Relaxed structures from a DFT study of the Al-terminated θ-CuAl2(110) / 1 atomic plane of rock-salt TiN(001) / Al-terminated θ-CuAl2(110) junction

They can include metastable forms and reference structures, such as a clean host or a free molecule. Learned potentials proposed many of the starting structures, and made any amorphous part.

The stack (Al102Cu61N12Ti12), relaxed in r2SCAN under constraints:
187
Lattice="8.3926 0 0 -4.0501 12.3561 0 0 0 38" pbc="T T F"
Al 3.543 1.291 6.5
Al -0.624 3.762 6.5
Al 3.602 6.233 6.5
Al -0.565 8.704 6.5
Al 3.66 11.176 6.5
Cu 7.74 1.291 7.248
Cu 3.573 3.762 7.248
Cu -0.594 6.233 7.248
Cu 3.631 8.704 7.248
Cu -0.536 11.176 7.248
Cu 1.431 0.055 7.256
Cu 5.656 2.526 7.256
Cu 1.489 4.998 7.256
Cu 5.715 7.469 7.256
Cu 1.548 9.94 7.256
Al 5.627 0.055 8.004
Al 1.46 2.526 8.004
Al 5.685 4.998 8.004
Al 1.518 7.469 8.004
Al -2.649 9.94 8.004
Al 8.382 0.001 9.357
Al 2.872 0.11 9.357
Al 4.215 2.472 9.357
Al 7.097 2.581 9.357
Al 0.048 4.943 9.357
Al 2.93 5.052 9.357
Al 4.273 7.414 9.357
Al -1.237 7.523 9.357
Al 0.106 9.885 9.357
Al 2.989 9.994 9.357
Al 5.627 0.055 10.711
Al 1.46 2.526 10.711
Al 5.685 4.998 10.711
Al 1.518 7.469 10.711
Al -2.649 9.94 10.711
Cu 7.72 1.313 11.442
Cu 5.664 2.579 11.439
Cu 1.539 9.905 11.447
Cu -0.516 11.149 11.426
Cu 3.572 3.814 11.451
Cu 1.479 5.029 11.466
Cu -0.613 6.221 11.479
Cu 5.704 7.441 11.503
Cu 3.631 8.684 11.48
Cu 1.427 0.047 11.566
Al 3.577 1.308 11.954
Al 3.653 11.17 12.019
Al -0.671 3.82 12.288
Al 3.594 6.224 12.287
Al -0.512 8.612 12.268
Al -1.852 10.63 13.39
Al 6.224 1.264 13.537
Al 0.645 1.772 13.457
Al 4.975 3.768 13.625
Al 2.186 3.939 13.592
Al 0.75 6.345 13.609
Al 2.115 8.687 13.598
Al 0.798 11.261 13.579
Al 6.349 6.107 13.662
Al 4.923 8.435 13.679
Al 3.299 1.399 14.533
Al 3.298 11.19 14.609
Cu -2.891 12.227 14.701
Al -0.719 3.751 15.051
Al -0.632 8.618 15.074
Al 3.641 6.189 15.159
Cu 7.735 1.215 15.732
Cu 5.533 2.304 15.714
Cu 3.479 3.722 15.694
Cu 1.46 5.17 15.677
Cu 3.528 8.639 15.68
Cu -0.739 11.464 15.734
Cu -0.701 6.212 15.822
Cu 1.381 10.032 15.764
Al -2.743 9.949 15.918
Cu 5.603 7.373 16.313
Al 5.65 4.716 16.5
Al 1.455 7.561 16.458
Al 1.264 2.91 16.611
Al 1.447 12.345 16.724
Cu 3.39 1.518 16.919
Al 1.225 0.103 17.049
Al 3.442 10.527 17.154
Ti -0.797 7.975 18.257
N 1.28 3.894 18.4
Ti 3.397 3.944 18.351
N 5.629 4.076 18.369
N 1.393 7.895 18.37
N 5.548 7.969 18.436
Ti 3.52 7.913 18.611
N 1.47 12.187 18.707
Ti 5.512 1.956 18.808
Ti -0.716 3.991 18.843
N 3.474 1.962 18.921
Ti 1.281 9.923 18.881
N -0.703 10.015 18.859
Ti -2.717 10.069 18.899
N -2.747 12.205 18.943
N 3.458 10.011 18.975
Ti -0.616 12.133 18.954
N 3.448 5.873 19.11
Ti 5.571 6.019 19.073
Ti 1.392 1.935 19.213
N 7.596 1.992 19.151
Ti 1.349 6.017 19.174
N -0.736 6.151 19.165
Ti 3.525 12.302 19.242
Al 3.456 5.009 20.947
Al 3.494 9.794 20.89
Cu 3.456 2.376 21.05
Al -0.742 7.068 20.965
Cu -0.718 9.715 20.954
Al 7.54 2.258 21.07
Cu 1.354 8.459 21.433
Cu 1.35 3.618 21.462
Cu 5.473 1.058 21.643
Cu -0.825 4.661 21.612
Cu 3.518 7.408 21.595
Cu -2.806 10.951 21.626
Al -0.7 12.21 21.615
Cu 5.544 6.034 21.708
Cu 3.504 12.174 21.787
Al 5.409 3.544 22.223
Al -2.714 8.526 22.162
Al 1.246 1.226 22.337
Al 1.356 6.038 22.272
Al 1.428 10.823 22.277
Al 2.713 3.602 23.641
Al -0.029 8.472 23.617
Al 4.068 1.162 23.735
Al -0.065 3.516 23.701
Al 4.061 5.982 23.678
Al -1.37 6.079 23.682
Al 2.737 8.533 23.684
Al -1.402 10.904 23.738
Al 6.937 1.17 23.758
Al 4.139 10.862 23.759
Al 1.266 1.13 25.034
Al 5.495 3.543 24.995
Al 1.339 6.028 24.98
Al 5.572 8.509 24.975
Al 1.404 10.914 25.018
Cu 5.464 1.05 25.784
Cu 3.388 2.337 25.788
Cu 1.309 3.588 25.801
Cu -0.792 4.791 25.774
Cu 5.533 6.03 25.751
Cu 3.463 7.263 25.771
Cu 1.362 8.463 25.795
Cu -0.714 9.71 25.785
Cu -2.793 10.992 25.787
Cu 3.505 12.199 25.819
Al 7.586 2.317 26.524
Al 3.419 4.788 26.524
Al -0.748 7.26 26.524
Al 3.477 9.731 26.524
Al -0.69 12.202 26.524
Al 1.948 2.263 27.877
Al 4.831 2.371 27.877
Al 6.174 4.734 27.877
Al 0.664 4.843 27.877
Al 2.007 7.205 27.877
Al 4.889 7.314 27.877
Al -2.16 9.676 27.877
Al 0.722 9.785 27.877
Al 2.065 12.148 27.877
Al -3.445 12.256 27.877
Al 7.586 2.317 29.231
Al 3.419 4.788 29.231
Al -0.748 7.26 29.231
Al 3.477 9.731 29.231
Al -0.69 12.202 29.231
Cu 5.473 1.081 29.987
Cu 3.389 2.317 29.979
Cu 1.306 3.553 29.987
Cu -0.778 4.788 29.979
Cu 5.531 6.024 29.987
Cu 3.448 7.26 29.979
Cu 1.364 8.495 29.987
Cu -0.719 9.731 29.979
Cu -2.803 10.966 29.987
Cu 3.506 12.202 29.979
Al 1.277 1.081 30.735
Al 5.502 3.553 30.735
Al 1.335 6.024 30.735
Al 5.561 8.495 30.735
Al 1.394 10.966 30.735

The stack (Al98Cu59N12Ti12), relaxed in r2SCAN under constraints:
181
Lattice="8.3926 0 0 -4.0501 12.3561 0 0 0 38" pbc="T T F"
Al 3.543 1.291 6.5
Al -0.624 3.762 6.5
Al 3.602 6.233 6.5
Al -0.565 8.704 6.5
Al 3.66 11.176 6.5
Cu 7.74 1.291 7.248
Cu 3.573 3.762 7.248
Cu -0.594 6.233 7.248
Cu 3.631 8.704 7.248
Cu -0.536 11.176 7.248
Cu 1.431 0.055 7.256
Cu 5.656 2.526 7.256
Cu 1.489 4.998 7.256
Cu 5.715 7.469 7.256
Cu 1.548 9.94 7.256
Al 5.627 0.055 8.004
Al 1.46 2.526 8.004
Al 5.685 4.998 8.004
Al 1.518 7.469 8.004
Al -2.649 9.94 8.004
Al 8.382 0.001 9.357
Al 2.872 0.11 9.357
Al 4.215 2.472 9.357
Al 7.097 2.581 9.357
Al 0.048 4.943 9.357
Al 2.93 5.052 9.357
Al 4.273 7.414 9.357
Al -1.237 7.523 9.357
Al 0.106 9.885 9.357
Al 2.989 9.994 9.357
Al 5.627 0.055 10.711
Al 1.46 2.526 10.711
Al 5.685 4.998 10.711
Al 1.518 7.469 10.711
Al -2.649 9.94 10.711
Cu 7.745 1.308 11.433
Cu 5.641 2.516 11.444
Cu -0.597 6.213 11.423
Cu 1.549 9.938 11.429
Cu 1.434 0.064 11.454
Cu 3.573 3.764 11.478
Cu 1.506 5.01 11.458
Cu 5.713 7.46 11.458
Cu 3.635 8.73 11.464
Cu -0.542 11.141 11.46
Al 3.543 1.27 12.248
Al -0.627 3.761 12.196
Al -0.551 8.653 12.216
Al 3.651 11.218 12.231
Al 3.607 6.253 12.27
Al 6.353 1.244 13.54
Al 2.049 3.705 13.504
Al 5.1 3.816 13.511
Al 0.784 6.283 13.55
Al 2.182 8.618 13.522
Al 5.017 8.654 13.534
Al -1.955 11.206 13.523
Al 0.933 11.246 13.51
Al 0.733 1.28 13.594
Al -1.983 6.228 13.584
Al -0.655 3.772 14.857
Al -0.517 8.571 14.942
Al 3.637 11.273 14.937
Al 3.516 1.208 15.025
Al 3.666 6.29 15.059
Cu 3.581 3.762 15.397
Cu 1.554 9.918 15.524
Cu -0.521 11.147 15.588
Cu 5.613 2.388 15.659
Cu 1.531 5.115 15.672
Cu 3.635 8.708 15.693
Al -2.627 9.904 15.71
Cu 7.762 1.321 15.803
Cu -0.637 6.201 15.765
Al 1.487 2.672 16.04
Cu 1.448 0.028 16.188
Al 5.647 4.854 16.172
Cu 5.668 7.432 16.335
Al 1.539 7.524 16.306
Al 1.578 12.277 16.319
Ti -0.657 3.666 17.752
N 1.443 3.684 17.816
N 5.633 3.808 17.865
Ti 3.543 3.726 18.009
N 1.482 7.724 18.24
Ti 1.545 9.886 18.192
N 1.574 12.017 18.243
Ti -0.656 7.756 18.278
N -2.708 12.001 18.329
N -0.597 9.825 18.432
Ti -2.774 9.88 18.448
Ti -0.608 11.975 18.43
Ti 1.369 1.651 18.512
N 3.517 1.725 18.487
Ti 5.654 1.757 18.52
N 7.697 1.755 18.511
Ti 1.452 5.664 18.505
Ti 3.559 7.779 18.503
N 5.64 7.753 18.526
N 3.578 9.883 18.506
N -0.606 5.636 18.747
N 3.512 5.666 18.775
Ti 3.64 11.999 18.757
Ti 5.614 5.749 18.876
Al 3.529 2.113 20.391
Al -0.573 9.69 20.371
Cu -0.654 2.22 20.509
Al -0.639 4.818 20.491
Cu 3.573 9.688 20.523
Cu 3.452 4.786 20.62
Cu 5.662 8.244 20.635
Cu 5.598 3.489 20.809
Cu 1.51 10.942 20.842
Cu 1.403 0.983 21.002
Cu -0.51 7.273 20.989
Cu -0.603 12.066 21.067
Al 1.444 3.504 21.406
Al 1.663 8.368 21.396
Al -2.838 10.861 21.442
Al 5.731 0.985 21.527
Al 5.549 5.937 21.68
Al 4.196 8.364 22.748
Al 2.826 5.946 22.814
Al 2.959 10.892 22.83
Al -0.1 0.946 22.888
Al 6.989 3.441 22.882
Al 4.18 3.49 22.877
Al -0.047 5.88 22.932
Al -1.417 8.464 22.932
Al 2.864 1.105 23.01
Al 0.079 10.744 22.99
Al 1.394 3.461 24.135
Al 5.574 1.006 24.245
Al 1.454 8.408 24.165
Al -2.747 10.838 24.197
Al 5.608 5.92 24.311
Cu 1.422 5.94 24.936
Cu 1.35 0.966 24.988
Cu -0.703 2.244 24.975
Cu 5.584 3.454 25.032
Cu 3.49 4.688 24.98
Cu -0.666 7.179 25.003
Cu 5.612 8.387 24.997
Cu 3.545 9.607 24.958
Cu 1.507 10.888 24.996
Cu -0.608 12.088 25.008
Al 3.47 2.219 25.731
Al -0.697 4.69 25.731
Al 3.528 7.161 25.731
Al -0.639 9.632 25.731
Al 3.587 12.103 25.731
Al 6.225 2.164 27.085
Al 0.715 2.273 27.085
Al 2.058 4.635 27.085
Al 4.94 4.744 27.085
Al -2.109 7.107 27.085
Al 0.773 7.215 27.085
Al 2.116 9.578 27.085
Al 4.999 9.687 27.085
Al -2.051 12.049 27.085
Al 0.832 12.158 27.085
Al 3.47 2.219 28.439
Al -0.697 4.69 28.439
Al 3.528 7.161 28.439
Al -0.639 9.632 28.439
Al 3.587 12.103 28.439
Cu 1.357 0.983 29.194
Cu -0.727 2.219 29.187
Cu 5.583 3.454 29.194
Cu 3.499 4.69 29.187
Cu 1.415 5.925 29.194
Cu -0.668 7.161 29.187
Cu -2.752 8.397 29.194
Cu 3.557 9.632 29.187
Cu 1.474 10.868 29.194
Cu -0.61 12.103 29.187
Al 5.553 0.983 29.942
Al 1.386 3.454 29.942
Al 5.612 5.925 29.942
Al 1.445 8.397 29.942
Al -2.722 10.868 29.942

One of the parted halves (Al50Cu30N12Ti12), relaxed in r2SCAN with the first 35 atoms held:
104
Lattice="8.3926 0 0 -4.0501 12.3561 0 0 0 38" pbc="T T F"
Al 3.543 1.291 6.5
Al -0.624 3.762 6.5
Al 3.602 6.233 6.5
Al -0.565 8.704 6.5
Al 3.66 11.176 6.5
Cu 7.74 1.291 7.248
Cu 3.573 3.762 7.248
Cu -0.594 6.233 7.248
Cu 3.631 8.704 7.248
Cu -0.536 11.176 7.248
Cu 1.431 0.055 7.256
Cu 5.656 2.526 7.256
Cu 1.489 4.998 7.256
Cu 5.715 7.469 7.256
Cu 1.548 9.94 7.256
Al 5.627 0.055 8.004
Al 1.46 2.526 8.004
Al 5.685 4.998 8.004
Al 1.518 7.469 8.004
Al -2.649 9.94 8.004
Al 8.382 0.001 9.357
Al 2.872 0.11 9.357
Al 4.215 2.472 9.357
Al 7.097 2.581 9.357
Al 0.048 4.943 9.357
Al 2.93 5.052 9.357
Al 4.273 7.414 9.357
Al -1.237 7.523 9.357
Al 0.106 9.885 9.357
Al 2.989 9.994 9.357
Al 5.627 0.055 10.711
Al 1.46 2.526 10.711
Al 5.685 4.998 10.711
Al 1.518 7.469 10.711
Al -2.649 9.94 10.711
Cu 1.43 0.059 11.443
Cu 5.657 2.522 11.443
Cu 1.493 4.99 11.435
Cu -0.612 6.193 11.449
Cu 3.648 8.745 11.449
Cu 1.544 9.948 11.435
Cu 7.74 1.291 11.46
Cu 3.587 3.789 11.454
Cu 5.715 7.469 11.47
Cu -0.55 11.148 11.454
Al 3.543 1.291 12.143
Al -0.618 3.731 12.248
Al 3.596 6.272 12.208
Al -0.56 8.667 12.209
Al 3.654 11.206 12.248
Al 2.119 3.695 13.501
Al 5.033 3.748 13.524
Al 0.813 6.303 13.487
Al 2.223 8.635 13.487
Al -1.996 11.191 13.525
Al 0.918 11.243 13.501
Al 0.737 1.32 13.583
Al 6.349 1.262 13.583
Al -2.006 6.227 13.578
Al 5.042 8.71 13.579
Al 3.543 1.291 14.868
Al -0.613 3.677 14.93
Al 3.642 6.309 14.922
Al -0.606 8.629 14.922
Al 3.65 11.263 14.93
Cu 3.585 3.757 15.524
Cu 1.527 5.089 15.504
Cu 1.51 9.849 15.503
Cu -0.548 11.182 15.525
Cu -0.597 6.217 15.699
Cu 3.634 8.722 15.7
Cu 1.48 0.191 15.772
Cu 5.607 2.392 15.772
Al 5.677 4.914 15.911
Al -2.641 10.025 15.912
Cu 7.74 1.291 15.994
Al 1.524 2.733 16.192
Al 1.518 7.469 16.183
Cu 5.715 7.47 16.189
Al 1.514 12.205 16.192
Ti -0.721 3.383 17.953
Ti 3.759 11.555 17.954
N 1.465 3.284 18.136
Ti 1.494 5.362 18.117
Ti 1.544 9.577 18.117
N 1.573 11.655 18.137
Ti 3.645 3.352 18.163
Ti -0.596 7.458 18.207
N 1.519 7.47 18.154
Ti 3.633 7.481 18.207
Ti -0.607 11.588 18.164
Ti 1.415 1.25 18.392
Ti 5.672 1.334 18.392
N 7.74 1.292 18.444
N 5.668 3.36 18.447
N 5.715 7.47 18.424
N -2.631 11.58 18.449
N -0.578 5.418 18.508
N 3.568 5.396 18.535
Ti 5.699 5.441 18.496
Ti -2.661 9.498 18.497
N -0.53 9.544 18.536
N 3.615 9.522 18.508
N 3.544 1.292 18.578

One of the parted halves (Al50Cu30), relaxed in r2SCAN with the first 35 atoms held:
80
Lattice="8.3926 0 0 -4.0501 12.3561 0 0 0 38" pbc="T T F"
Al 3.578 2.018 26.037
Al -0.589 4.489 26.037
Al 3.636 6.96 26.037
Al -0.531 9.432 26.037
Al 3.695 11.903 26.037
Al 6.333 1.964 27.39
Al 0.823 2.072 27.39
Al 2.166 4.435 27.39
Al 5.048 4.543 27.39
Al -2.001 6.906 27.39
Al 0.881 7.015 27.39
Al 2.224 9.377 27.39
Al 5.107 9.486 27.39
Al -1.943 11.848 27.39
Al 0.94 11.957 27.39
Al 3.578 2.018 28.744
Al -0.589 4.489 28.744
Al 3.636 6.96 28.744
Al -0.531 9.432 28.744
Al 3.695 11.903 28.744
Cu 1.465 0.782 29.5
Cu -0.619 2.018 29.492
Cu 5.691 3.254 29.5
Cu 3.607 4.489 29.492
Cu 1.524 5.725 29.5
Cu -0.56 6.96 29.492
Cu -2.644 8.196 29.5
Cu 3.666 9.432 29.492
Cu 1.582 10.667 29.5
Cu -0.502 11.903 29.492
Al 5.661 0.782 30.248
Al 1.494 3.254 30.248
Al 5.72 5.725 30.248
Al 1.553 8.196 30.248
Al -2.614 10.667 30.248
Al 3.578 2.017 20.692
Al -0.588 4.49 20.691
Al 3.638 6.961 20.691
Al -0.529 9.432 20.693
Al 3.695 11.904 20.691
Cu 1.466 0.782 21.149
Cu -0.618 2.018 21.137
Cu 5.691 3.253 21.146
Cu 3.608 4.49 21.136
Cu 1.525 5.725 21.147
Cu -0.558 6.961 21.137
Cu -2.643 8.197 21.147
Cu 3.666 9.432 21.138
Cu 1.583 10.669 21.148
Cu -0.501 11.904 21.139
Al 5.663 0.783 21.794
Al 1.496 3.254 21.794
Al 5.721 5.725 21.795
Al 1.554 8.196 21.795
Al -2.615 10.668 21.793
Al 0.035 0.749 23.233
Al 2.896 0.818 23.234
Al 4.262 3.22 23.232
Al 7.122 3.291 23.232
Al 0.094 5.689 23.232
Al 2.955 5.76 23.232
Al -1.213 8.231 23.233
Al 4.319 8.16 23.232
Al 0.151 10.63 23.233
Al 3.012 10.702 23.233
Al 5.662 0.782 24.542
Al 1.495 3.253 24.542
Al 5.72 5.725 24.543
Al 1.553 8.195 24.543
Al -2.615 10.668 24.542
Cu 1.465 0.782 25.31
Cu -0.618 2.018 25.311
Cu 5.691 3.253 25.309
Cu 3.607 4.489 25.311
Cu 1.523 5.724 25.309
Cu -0.56 6.96 25.311
Cu -2.643 8.197 25.309
Cu 3.665 9.432 25.311
Cu 1.582 10.667 25.309
Cu -0.502 11.902 25.311
